Relaxed structures from a DFT study of the aqueous cleavage of the Si-C bond of SiF3-CH3 (a cluster model of a low-k organosilicate) by water; no further explicit waters

They can include metastable forms and fragments. Learned potentials proposed many of the starting structures.

The reactants' complex (1 C, 3 F, 5 H, 1 O and 1 Si atoms, singlet), relaxed in B3LYP-D4 in a continuum of water:
11
pbc="F F F"
F 2.677 0.243 -0.512
Si 1.122 -0.084 -0.309
F 0.692 -0.815 -1.664
F 1.098 -1.206 0.829
C 0.162 1.406 0.085
O -1.986 -1.345 0.041
H 0.257 2.136 -0.734
H -0.9 1.158 0.224
H 0.549 1.86 1.01
H -1.978 -1.084 0.974
H -1.694 -2.269 0.056

The products' complex (1 C, 3 F, 5 H, 1 O and 1 Si atoms, singlet), relaxed in B3LYP-D4 in a continuum of water:
11
pbc="F F F"
F 0.77 1.768 0.676
Si 1.67 0.515 0.312
F 3.178 0.946 0.517
F 1.346 -0.599 1.391
C -1.831 -0.468 -0.025
O 1.517 0.021 -1.196
H -2.883 -0.765 -0.151
H -1.187 -1.351 -0.156
H -1.685 -0.052 0.982
H -1.576 0.291 -0.779
H 0.682 -0.306 -1.57
